Relaxed structures from a DFT study of these cases:
- tricarbonyl(trimethylenemethane)ruthenium adsorbed on Ru(0001), with a quarter layer of O in hcp hollows (2×2)
- the reaction Ru(tmm)(CO)3 → Ru(tmm)(CO)2* + CO* (Ru(tmm)(CO)3 = tricarbonyl(trimethylenemethane)ruthenium) on Ru(0001), with a quarter layer of O in hcp hollows (2×2)
- the reaction Ru(tmm)(CO)3 → C7H5O3Ru* + H* (by C-H scission, on the surface's metal atoms; Ru(tmm)(CO)3 = tricarbonyl(trimethylenemethane)ruthenium) on Ru(0001), with a quarter layer of O in hcp hollows (2×2)

They can include metastable forms and reference structures, such as a clean host or a free molecule. Learned potentials proposed many of the starting structures, and made any amorphous part.

A slab (C7H6O7Ru65), relaxed in r2SCAN+rVV10 with the first 32 atoms held:
85
Lattice="10.788 0 0 -5.394 9.3427 0 0 0 27.5" pbc="T T F"
Ru 0 1.557 6
Ru 2.697 1.557 6
Ru 5.394 1.557 6
Ru 8.091 1.557 6
Ru -1.348 3.893 6
Ru 1.348 3.893 6
Ru 4.045 3.893 6
Ru 6.743 3.893 6
Ru -2.697 6.228 6
Ru 0 6.228 6
Ru 2.697 6.228 6
Ru 5.394 6.228 6
Ru -4.045 8.564 6
Ru -1.348 8.564 6
Ru 1.348 8.564 6
Ru 4.045 8.564 6
Ru 1.348 0.779 8.126
Ru 4.045 0.779 8.126
Ru 6.743 0.779 8.126
Ru 9.44 0.779 8.126
Ru 0 3.114 8.126
Ru 2.697 3.114 8.126
Ru 5.394 3.114 8.126
Ru 8.091 3.114 8.126
Ru -1.348 5.45 8.126
Ru 1.348 5.45 8.126
Ru 4.045 5.45 8.126
Ru 6.743 5.45 8.126
Ru -2.697 7.786 8.126
Ru 0 7.786 8.126
Ru 2.697 7.786 8.126
Ru 5.394 7.786 8.126
Ru -0.009 1.557 10.209
Ru 5.391 1.56 10.207
Ru -2.706 6.228 10.208
Ru 2.683 6.225 10.232
Ru 2.695 1.536 10.263
Ru 8.09 1.557 10.281
Ru -1.322 3.912 10.285
Ru 1.313 3.917 10.285
Ru 4.065 3.911 10.267
Ru 6.739 3.898 10.28
Ru -0.001 6.191 10.283
Ru 5.387 6.204 10.263
Ru -4.028 8.578 10.256
Ru -1.37 8.578 10.262
Ru 1.371 8.578 10.266
Ru 4.018 8.577 10.263
Ru 1.425 0.71 12.332
Ru 3.96 0.732 12.339
Ru 6.819 0.738 12.347
Ru 9.357 0.722 12.341
Ru 2.724 3.097 12.284
Ru 5.394 3.206 12.347
Ru 6.648 5.41 12.341
Ru -0.004 7.823 12.284
Ru 5.391 7.787 12.259
Ru -2.72 7.891 12.331
Ru -0.01 3.149 12.44
Ru 8.101 3.126 12.38
Ru -1.326 5.428 12.441
Ru 4.139 5.426 12.352
Ru 2.72 7.885 12.352
Ru 1.323 5.436 12.566
O -0.003 1.408 13.498
O 5.377 1.552 13.473
O -2.832 6.307 13.497
O 2.865 6.331 13.564
C 1.499 3.721 14.022
C -0.08 6.448 14.017
O 2.504 3.125 14.414
O -0.089 7.616 14.411
C 7.897 2.999 14.568
H 7.811 1.926 14.756
H 6.922 3.456 14.756
Ru -0.098 4.617 14.755
C -1.908 3.57 15.519
H -0.546 1.88 15.577
H -2.695 5.593 15.572
C -0.774 2.852 15.993
C -1.966 4.912 15.99
C 0.853 5.17 16.294
H -0.432 3.029 17.005
H -1.643 5.123 17.002
O 1.475 5.531 17.181

A slab (C7H6O7Ru65), relaxed in r2SCAN+rVV10 with the first 32 atoms held:
85
Lattice="10.788 0 0 -5.394 9.3427 0 0 0 27.5" pbc="T T F"
Ru 0 1.557 6
Ru 2.697 1.557 6
Ru 5.394 1.557 6
Ru 8.091 1.557 6
Ru -1.348 3.893 6
Ru 1.348 3.893 6
Ru 4.045 3.893 6
Ru 6.743 3.893 6
Ru -2.697 6.228 6
Ru 0 6.228 6
Ru 2.697 6.228 6
Ru 5.394 6.228 6
Ru -4.045 8.564 6
Ru -1.348 8.564 6
Ru 1.348 8.564 6
Ru 4.045 8.564 6
Ru 1.348 0.779 8.126
Ru 4.045 0.779 8.126
Ru 6.743 0.779 8.126
Ru 9.44 0.779 8.126
Ru 0 3.114 8.126
Ru 2.697 3.114 8.126
Ru 5.394 3.114 8.126
Ru 8.091 3.114 8.126
Ru -1.348 5.45 8.126
Ru 1.348 5.45 8.126
Ru 4.045 5.45 8.126
Ru 6.743 5.45 8.126
Ru -2.697 7.786 8.126
Ru 0 7.786 8.126
Ru 2.697 7.786 8.126
Ru 5.394 7.786 8.126
Ru -0.004 1.56 10.206
Ru 5.391 1.567 10.229
Ru -2.707 6.226 10.229
Ru 2.701 6.227 10.229
Ru 2.695 1.532 10.26
Ru 8.086 1.532 10.261
Ru -1.329 3.91 10.261
Ru 1.324 3.909 10.26
Ru 4.086 3.92 10.288
Ru 6.696 3.919 10.291
Ru -0.004 6.201 10.256
Ru 5.391 6.18 10.288
Ru -4.025 8.578 10.26
Ru -1.376 8.58 10.256
Ru 1.37 8.581 10.256
Ru 4.019 8.578 10.26
Ru 1.427 0.734 12.342
Ru 3.971 0.709 12.343
Ru 6.813 0.709 12.345
Ru 9.357 0.734 12.344
Ru 2.659 3.096 12.283
Ru 8.124 3.096 12.283
Ru -0.002 3.209 12.344
Ru -1.253 5.424 12.345
Ru 1.248 5.424 12.344
Ru -0.002 7.787 12.251
Ru 5.391 7.828 12.282
Ru -2.674 7.885 12.344
Ru 2.67 7.886 12.344
Ru 5.393 3.114 12.543
Ru 4.043 5.452 12.543
Ru 6.743 5.451 12.544
O -0.003 1.559 13.474
O 5.391 1.34 13.557
O -2.51 6.341 13.558
O 2.505 6.34 13.556
C 3.805 3.759 14.009
C 6.977 3.758 14.01
C 5.389 6.503 14.007
O 2.802 3.178 14.432
O 7.98 3.179 14.434
O 5.391 7.662 14.431
Ru 5.391 4.673 14.761
C 5.391 3.288 16.516
C 4.191 5.367 16.514
C 6.592 5.368 16.513
H 4.467 2.726 16.573
H 6.315 2.725 16.572
H 3.242 4.848 16.573
H 7.541 4.849 16.574
H 4.166 6.449 16.57
H 6.617 6.449 16.572
C 5.392 4.674 16.851

A slab (C7H6O7Ru65), relaxed in r2SCAN+rVV10 with the first 32 atoms held:
85
Lattice="10.788 0 0 -5.394 9.3427 0 0 0 27.5" pbc="T T F"
Ru 0 1.557 6
Ru 2.697 1.557 6
Ru 5.394 1.557 6
Ru 8.091 1.557 6
Ru -1.348 3.893 6
Ru 1.348 3.893 6
Ru 4.045 3.893 6
Ru 6.743 3.893 6
Ru -2.697 6.228 6
Ru 0 6.228 6
Ru 2.697 6.228 6
Ru 5.394 6.228 6
Ru -4.045 8.564 6
Ru -1.348 8.564 6
Ru 1.348 8.564 6
Ru 4.045 8.564 6
Ru 1.348 0.779 8.126
Ru 4.045 0.779 8.126
Ru 6.743 0.779 8.126
Ru 9.44 0.779 8.126
Ru 0 3.114 8.126
Ru 2.697 3.114 8.126
Ru 5.394 3.114 8.126
Ru 8.091 3.114 8.126
Ru -1.348 5.45 8.126
Ru 1.348 5.45 8.126
Ru 4.045 5.45 8.126
Ru 6.743 5.45 8.126
Ru -2.697 7.786 8.126
Ru 0 7.786 8.126
Ru 2.697 7.786 8.126
Ru 5.394 7.786 8.126
Ru -0.003 1.566 10.209
Ru 5.389 1.566 10.21
Ru -2.701 6.242 10.231
Ru 2.693 6.23 10.207
Ru 2.694 1.525 10.285
Ru 8.088 1.535 10.256
Ru -1.331 3.911 10.263
Ru 1.343 3.893 10.28
Ru 4.046 3.893 10.28
Ru 6.717 3.91 10.263
Ru -0.006 6.202 10.267
Ru 5.393 6.203 10.267
Ru -4.013 8.584 10.283
Ru -1.387 8.583 10.285
Ru 1.366 8.576 10.262
Ru 4.022 8.576 10.262
Ru 6.84 0.747 12.331
Ru 9.337 0.746 12.331
Ru 8.088 3.116 12.259
Ru -0.014 3.217 12.34
Ru 5.401 3.215 12.342
Ru 1.269 5.405 12.347
Ru 4.119 5.404 12.347
Ru 0.029 7.77 12.284
Ru 5.359 7.77 12.284
Ru 2.694 7.883 12.339
Ru 1.379 0.769 12.44
Ru 4.011 0.77 12.442
Ru 2.69 3.099 12.38
Ru -1.281 5.38 12.352
Ru 6.668 5.38 12.352
Ru -2.699 7.814 12.565
O -0.134 1.635 13.496
O 5.523 1.634 13.498
O 2.693 6.247 13.473
O -2.702 6.033 13.565
C -4.275 8.523 14.019
C -1.122 8.522 14.02
O -0.105 7.948 14.413
O 5.497 7.947 14.412
C 2.666 3.341 14.569
Ru 2.696 0.111 14.757
H 1.767 3.935 14.751
H 3.536 3.972 14.762
C 2.682 2.202 15.518
H 0.54 1.847 15.584
H 4.83 1.892 15.565
C 1.5 1.568 15.996
C 3.88 1.594 15.986
C -2.687 8.354 16.296
H 1.489 1.187 17.01
H 3.907 1.209 16.998
O -2.68 7.632 17.181

A slab (C7H6O7Ru65), relaxed in r2SCAN+rVV10 with the first 32 atoms held:
85
Lattice="10.788 0 0 -5.394 9.3427 0 0 0 27.5" pbc="T T F"
Ru 0 1.557 6
Ru 2.697 1.557 6
Ru 5.394 1.557 6
Ru 8.091 1.557 6
Ru -1.348 3.893 6
Ru 1.348 3.893 6
Ru 4.045 3.893 6
Ru 6.743 3.893 6
Ru -2.697 6.228 6
Ru 0 6.228 6
Ru 2.697 6.228 6
Ru 5.394 6.228 6
Ru -4.045 8.564 6
Ru -1.348 8.564 6
Ru 1.348 8.564 6
Ru 4.045 8.564 6
Ru 1.348 0.779 8.126
Ru 4.045 0.779 8.126
Ru 6.743 0.779 8.126
Ru 9.44 0.779 8.126
Ru 0 3.114 8.126
Ru 2.697 3.114 8.126
Ru 5.394 3.114 8.126
Ru 8.091 3.114 8.126
Ru -1.348 5.45 8.126
Ru 1.348 5.45 8.126
Ru 4.045 5.45 8.126
Ru 6.743 5.45 8.126
Ru -2.697 7.786 8.126
Ru 0 7.786 8.126
Ru 2.697 7.786 8.126
Ru 5.394 7.786 8.126
Ru -0.003 1.578 10.242
Ru 5.39 1.558 10.21
Ru -2.695 6.231 10.226
Ru 2.687 6.23 10.226
Ru 2.695 1.525 10.259
Ru 8.087 1.525 10.259
Ru -1.309 3.915 10.279
Ru 1.303 3.914 10.281
Ru 4.067 3.908 10.26
Ru 6.715 3.907 10.259
Ru -0.003 6.189 10.291
Ru 5.391 6.202 10.253
Ru -4.022 8.582 10.258
Ru -1.367 8.576 10.275
Ru 1.361 8.577 10.276
Ru 4.017 8.581 10.258
Ru 2.734 3.092 12.275
Ru 8.048 3.091 12.274
Ru 5.391 3.207 12.346
Ru 4.147 5.424 12.34
Ru 6.636 5.423 12.339
Ru -0.004 7.766 12.305
Ru 5.392 7.79 12.253
Ru -2.715 7.897 12.345
Ru 2.71 7.895 12.344
Ru 1.413 0.714 12.353
Ru 3.97 0.731 12.352
Ru 6.813 0.731 12.351
Ru 9.369 0.713 12.353
Ru -1.347 5.451 12.469
Ru 1.343 5.451 12.471
Ru -0.001 3.15 12.555
O 5.391 1.563 13.489
O -2.853 6.33 13.529
O 2.847 6.33 13.531
O -0.004 1.376 13.567
C -1.598 3.9 13.932
C 1.594 3.899 13.937
O 2.583 3.316 14.402
O 8.201 3.316 14.399
H -0.932 7.727 14.595
H 0.932 7.725 14.597
C -0.001 7.221 14.848
Ru -0.002 4.76 14.852
C -0.005 3.239 15.973
H -2.154 6.163 16.003
H 2.147 6.161 16.009
C -0.003 6.474 16.064
C -1.216 5.805 16.411
C 1.208 5.804 16.414
O -0.008 2.344 16.677
H -1.264 5.257 17.343
H 1.252 5.256 17.347

A slab (C7H6O7Ru65), relaxed in r2SCAN+rVV10 with the first 32 atoms held:
85
Lattice="10.788 0 0 -5.394 9.3427 0 0 0 27.5" pbc="T T F"
Ru 0 1.557 6
Ru 2.697 1.557 6
Ru 5.394 1.557 6
Ru 8.091 1.557 6
Ru -1.348 3.893 6
Ru 1.348 3.893 6
Ru 4.045 3.893 6
Ru 6.743 3.893 6
Ru -2.697 6.228 6
Ru 0 6.228 6
Ru 2.697 6.228 6
Ru 5.394 6.228 6
Ru -4.045 8.564 6
Ru -1.348 8.564 6
Ru 1.348 8.564 6
Ru 4.045 8.564 6
Ru 1.348 0.779 8.126
Ru 4.045 0.779 8.126
Ru 6.743 0.779 8.126
Ru 9.44 0.779 8.126
Ru 0 3.114 8.126
Ru 2.697 3.114 8.126
Ru 5.394 3.114 8.126
Ru 8.091 3.114 8.126
Ru -1.348 5.45 8.126
Ru 1.348 5.45 8.126
Ru 4.045 5.45 8.126
Ru 6.743 5.45 8.126
Ru -2.697 7.786 8.126
Ru 0 7.786 8.126
Ru 2.697 7.786 8.126
Ru 5.394 7.786 8.126
Ru -0.016 1.558 10.213
Ru 5.393 1.561 10.211
Ru -2.708 6.221 10.213
Ru 2.682 6.225 10.237
Ru 2.691 1.532 10.26
Ru 8.087 1.543 10.273
Ru -1.317 3.913 10.253
Ru 1.313 3.913 10.272
Ru 4.068 3.906 10.268
Ru 6.725 3.902 10.272
Ru -0.004 6.192 10.271
Ru 5.394 6.199 10.268
Ru -4.031 8.576 10.256
Ru -1.376 8.576 10.26
Ru 1.369 8.582 10.268
Ru 4.017 8.584 10.268
Ru 1.419 0.71 12.335
Ru 3.95 0.727 12.338
Ru 2.723 3.101 12.279
Ru -0.001 7.821 12.279
Ru 5.386 7.784 12.259
Ru -2.724 7.885 12.334
Ru 6.811 0.731 12.357
Ru 9.356 0.719 12.359
Ru 0.001 3.128 12.421
Ru 5.384 3.2 12.357
Ru -1.338 5.448 12.42
Ru 4.131 5.424 12.353
Ru 6.645 5.411 12.359
Ru 2.715 7.877 12.353
Ru 8.099 3.124 12.462
Ru 1.314 5.432 12.541
O 0.002 1.399 13.518
O 5.346 1.533 13.477
O -2.836 6.315 13.517
O 2.845 6.318 13.567
C 1.444 3.749 14.001
C -0.081 6.385 13.996
C 7.74 2.909 14.287
O 2.451 3.196 14.437
O -0.054 7.535 14.433
Ru -0.237 4.537 14.649
O 7.417 2.718 15.382
H -1.19 2.54 16.388
C -0.275 3.118 16.377
H -2.446 4.702 16.386
C -1.49 5.21 16.374
C 0.899 5.199 16.42
H 0.656 2.572 16.464
H 1.848 4.684 16.499
H -1.503 6.29 16.458
H 0.923 6.279 16.497
C -0.309 4.498 16.732

A slab (C7H6O7Ru65), relaxed in r2SCAN+rVV10 with the first 32 atoms held:
85
Lattice="10.788 0 0 -5.394 9.3427 0 0 0 27.5" pbc="T T F"
Ru 0 1.557 6
Ru 2.697 1.557 6
Ru 5.394 1.557 6
Ru 8.091 1.557 6
Ru -1.348 3.893 6
Ru 1.348 3.893 6
Ru 4.045 3.893 6
Ru 6.743 3.893 6
Ru -2.697 6.228 6
Ru 0 6.228 6
Ru 2.697 6.228 6
Ru 5.394 6.228 6
Ru -4.045 8.564 6
Ru -1.348 8.564 6
Ru 1.348 8.564 6
Ru 4.045 8.564 6
Ru 1.348 0.779 8.126
Ru 4.045 0.779 8.126
Ru 6.743 0.779 8.126
Ru 9.44 0.779 8.126
Ru 0 3.114 8.126
Ru 2.697 3.114 8.126
Ru 5.394 3.114 8.126
Ru 8.091 3.114 8.126
Ru -1.348 5.45 8.126
Ru 1.348 5.45 8.126
Ru 4.045 5.45 8.126
Ru 6.743 5.45 8.126
Ru -2.697 7.786 8.126
Ru 0 7.786 8.126
Ru 2.697 7.786 8.126
Ru 5.394 7.786 8.126
Ru 5.391 1.55 10.214
Ru 0.001 1.572 10.237
Ru -2.698 6.236 10.207
Ru 2.688 6.234 10.212
Ru 5.392 6.204 10.249
Ru 2.692 1.53 10.264
Ru 8.09 1.529 10.264
Ru -1.316 3.91 10.281
Ru 1.31 3.909 10.285
Ru 4.062 3.9 10.258
Ru 6.718 3.901 10.256
Ru -0.003 6.195 10.283
Ru -4.023 8.575 10.264
Ru -1.363 8.56 10.259
Ru 1.354 8.563 10.254
Ru 4.016 8.578 10.269
Ru 3.965 0.734 12.345
Ru 6.791 0.748 12.346
Ru 2.725 3.094 12.28
Ru 8.053 3.099 12.281
Ru 5.39 3.206 12.336
Ru 4.146 5.411 12.324
Ru 6.636 5.407 12.324
Ru 5.397 7.782 12.255
Ru 2.7 7.853 12.35
Ru 1.412 0.711 12.35
Ru 9.391 0.725 12.357
Ru -1.322 5.435 12.433
Ru 1.318 5.438 12.447
Ru -2.711 7.887 12.352
Ru -0.017 7.753 12.465
Ru -0.004 3.134 12.579
O 5.365 1.586 13.489
O -2.849 6.288 13.49
O 2.843 6.266 13.507
H 2.741 9.339 13.507
O 0.024 1.366 13.588
C -1.579 3.85 14.024
C 1.553 3.861 14.015
O 2.571 3.287 14.409
O 8.19 3.278 14.413
C -0.084 7.922 14.359
Ru -0.018 4.807 14.761
H -0.119 8.93 14.794
C -0.07 6.898 15.411
H -2.211 6.543 15.519
H 2.09 6.652 15.478
C -1.247 6.306 15.946
C 1.148 6.367 15.924
C 0.019 3.758 16.342
H -1.237 6.001 16.985
H 1.175 6.069 16.965
O 0.04 3.076 17.259
